Relaxed structures: P4/mmm Ba2Nb5O9(001) on P63mc InN(11-20)

2 cells of Ba2Nb5O9(001) on 1 of InN(11-20), with [1-10] along [0001]; the film is strained by +4.0% and −2.9% in the plane and −0.1% along its normal. The learned potential PET-MAD placed the film on the substrate, for up to three pairs of terminations. DFT then relaxed up to 6 Å on each side of the interface, with the rest of the substrate held and the rest of the film rigid, and the same atoms of each slab alone.

The interface (4 Ba, 26 In, 26 N, 10 Nb and 18 O atoms), relaxed in r2SCAN+rVV10:
84
Lattice="5.723 0 0 0 6.1322 0 0 0 48" pbc="T T F"
N 0.712 1.997 7.237
N 3.573 4.13 7.24
In 2.737 2.245 7.486
In 5.599 3.882 7.49
In 0.01 0.993 8.99
N 3.57 1.031 9.035
N 0.709 5.1 9.035
In 2.872 5.137 8.992
N 0.695 2.032 10.791
In 2.865 2.053 10.829
In 0.003 4.077 10.829
N 3.556 4.099 10.792
In 0.011 1.022 12.57
N 3.566 1.022 12.57
N 0.705 5.11 12.57
In 2.872 5.11 12.57
N 0.705 2.044 14.341
In 2.872 2.044 14.341
In 0.011 4.088 14.341
N 3.566 4.088 14.341
In 0.011 1.022 16.111
N 3.566 1.022 16.111
N 0.705 5.11 16.111
In 2.872 5.11 16.111
N 0.705 2.044 17.881
In 2.872 2.044 17.881
In 0.011 4.088 17.881
N 3.566 4.088 17.881
In 0.011 1.022 19.651
N 3.566 1.022 19.651
N 0.705 5.11 19.651
In 2.872 5.11 19.651
N 0.705 2.044 21.422
In 2.872 2.044 21.422
In 0.011 4.088 21.422
N 3.566 4.088 21.422
In 0.011 1.022 23.192
N 3.566 1.022 23.192
N 0.705 5.11 23.192
In 2.872 5.11 23.192
In 2.866 2.06 24.932
In 0.004 4.072 24.932
N 0.701 2.031 24.981
N 3.562 4.102 24.981
In 0 0.975 26.725
N 3.569 1.049 26.748
N 0.707 5.084 26.748
In 2.861 5.158 26.725
In 2.812 2.178 28.373
In 5.674 3.955 28.373
N 0.709 1.966 28.481
N 3.57 4.168 28.482
O 2.01 0.012 30.547
O 4.872 6.124 30.547
Nb 0.554 1.508 30.629
O 2.043 3.036 30.624
O 4.905 3.101 30.624
Nb 3.415 4.629 30.628
Nb 4.859 0.007 32.651
O 3.428 1.534 32.699
Nb 2.001 3.075 32.675
Nb 4.863 3.062 32.675
O 0.566 4.604 32.699
Nb 1.996 6.131 32.652
Nb 0.573 1.536 34.656
Nb 3.435 4.6 34.657
O 2.002 0.001 34.787
O 4.862 0.003 34.787
O 2.004 3.066 34.811
O 4.866 3.071 34.811
Ba 3.435 1.541 36.666
Ba 0.574 4.607 36.666
O 0.569 1.529 36.812
O 3.431 4.595 36.812
O 2.005 0.001 38.8
Nb 0.573 1.534 38.785
O 2.001 3.065 38.8
O 4.867 3.067 38.8
Nb 3.434 4.6 38.785
O 4.863 6.131 38.8
Ba 3.439 1.54 40.61
Ba 0.578 4.606 40.61
O 0.566 1.524 40.753
O 3.427 4.59 40.753

The strained slab of P4/mmm Ba2Nb5O9(001) alone (4 Ba, 10 Nb and 18 O atoms), relaxed in r2SCAN+rVV10:
32
Lattice="5.723 0 0 0 6.1322 0 0 0 24" pbc="T T F"
O 1.99 0.008 6.939
O 4.85 0.007 6.939
O 1.989 3.072 6.939
O 4.851 3.073 6.939
Nb 0.559 1.543 7.039
Nb 3.42 4.609 7.039
Nb 1.991 0.002 8.984
Nb 4.849 0.008 8.983
Nb 1.989 3.075 8.984
Nb 4.852 3.07 8.984
O 3.419 1.539 9.057
O 0.557 4.605 9.058
Nb 0.558 1.539 11.007
Nb 3.42 4.605 11.007
O 1.99 0.007 11.132
O 4.851 0.005 11.132
O 1.989 3.072 11.132
O 4.851 3.073 11.132
Ba 3.421 1.545 13.001
Ba 0.56 4.611 13.001
O 0.556 1.533 13.148
O 3.417 4.599 13.148
O 1.992 0.005 15.135
O 4.849 0.003 15.135
Nb 0.559 1.538 15.12
O 1.988 3.069 15.135
O 4.853 3.071 15.135
Nb 3.421 4.604 15.12
Ba 3.426 1.544 16.945
Ba 0.564 4.61 16.945
O 0.552 1.528 17.089
O 3.414 4.594 17.089

The interface (4 Ba, 26 In, 26 N, 10 Nb and 18 O atoms), relaxed in r2SCAN+rVV10:
84
Lattice="5.723 0 0 0 6.1322 0 0 0 48" pbc="T T F"
N 0.712 1.997 7.163
N 3.573 4.13 7.166
In 2.737 2.245 7.412
In 5.599 3.882 7.415
In 0.01 0.993 8.915
In 2.872 5.137 8.917
N 3.57 1.031 8.96
N 0.709 5.1 8.961
N 0.695 2.032 10.716
N 3.556 4.099 10.717
In 2.865 2.053 10.754
In 0.003 4.077 10.755
In 0.011 1.022 12.496
N 3.566 1.022 12.496
N 0.705 5.11 12.496
In 2.872 5.11 12.496
N 0.705 2.044 14.266
In 2.872 2.044 14.266
In 0.011 4.088 14.266
N 3.566 4.088 14.266
In 0.011 1.022 16.036
N 3.566 1.022 16.036
N 0.705 5.11 16.036
In 2.872 5.11 16.036
N 0.705 2.044 17.806
In 2.872 2.044 17.806
In 0.011 4.088 17.806
N 3.566 4.088 17.806
In 0.011 1.022 19.577
N 3.566 1.022 19.577
N 0.705 5.11 19.577
In 2.872 5.11 19.577
N 0.705 2.044 21.347
In 2.872 2.044 21.347
In 0.011 4.088 21.347
N 3.566 4.088 21.347
In 0.011 1.022 23.117
N 3.566 1.022 23.117
N 0.705 5.11 23.117
In 2.872 5.11 23.117
In 2.866 2.036 24.875
N 0.701 2.055 24.883
In 0.005 4.096 24.875
N 3.563 4.077 24.882
In 5.718 1.046 26.643
In 2.857 5.084 26.643
N 3.556 0.986 26.683
N 0.695 5.144 26.684
In 2.778 2.075 28.333
In 5.64 4.054 28.333
N 0.677 2.079 28.385
N 3.538 4.051 28.385
O 2.987 1.478 30.653
O 0.126 4.648 30.654
Ba 0.062 1.453 30.778
Ba 2.923 4.67 30.779
Nb 2.928 1.538 32.647
O 1.506 3.053 32.635
O 4.368 3.071 32.635
Nb 0.066 4.584 32.647
O 1.495 0.018 32.686
O 4.356 6.106 32.686
O 2.946 1.549 34.599
O 0.084 4.576 34.599
Ba 0.077 1.525 34.74
Ba 2.939 4.595 34.74
O 1.513 3.062 36.62
O 4.374 3.061 36.622
O 1.512 6.127 36.622
O 4.374 6.129 36.62
Nb 2.944 1.528 36.732
Nb 0.082 4.594 36.732
O 0.081 1.526 38.679
O 2.942 4.592 38.679
Nb 1.515 3.057 38.782
Nb 4.372 3.062 38.784
Nb 1.511 6.128 38.784
Nb 4.377 6.123 38.782
Nb 2.946 1.535 40.723
Nb 0.085 4.601 40.723
O 1.513 3.065 40.835
O 4.373 3.061 40.836
O 1.512 6.127 40.836
O 4.374 6.131 40.835

The strained slab of P4/mmm Ba2Nb5O9(001) alone (4 Ba, 10 Nb and 18 O atoms), relaxed in r2SCAN+rVV10:
32
Lattice="5.723 0 0 0 6.1322 0 0 0 24" pbc="T T F"
O 2.948 1.454 6.938
O 0.077 4.665 6.939
Ba 0.078 1.469 7.034
Ba 2.946 4.661 7.034
O 1.513 3.062 8.848
O 4.374 3.061 8.85
Nb 2.942 1.538 8.882
Nb 0.082 4.586 8.882
O 1.512 6.129 8.887
O 4.373 6.128 8.889
O 2.942 1.543 10.855
O 0.082 4.58 10.855
Ba 0.081 1.527 11.013
Ba 2.943 4.598 11.012
O 1.512 3.063 12.876
O 4.374 3.062 12.878
O 1.512 6.128 12.878
O 4.374 6.129 12.876
Nb 2.944 1.529 12.988
Nb 0.082 4.595 12.988
O 0.08 1.526 14.935
O 2.942 4.593 14.935
Nb 1.515 3.058 15.039
Nb 4.372 3.063 15.041
Nb 1.51 6.129 15.041
Nb 4.377 6.124 15.039
Nb 2.946 1.536 16.979
Nb 0.085 4.602 16.979
O 1.513 3.065 17.091
O 4.373 3.062 17.092
O 1.511 6.128 17.092
O 4.374 6.131 17.091
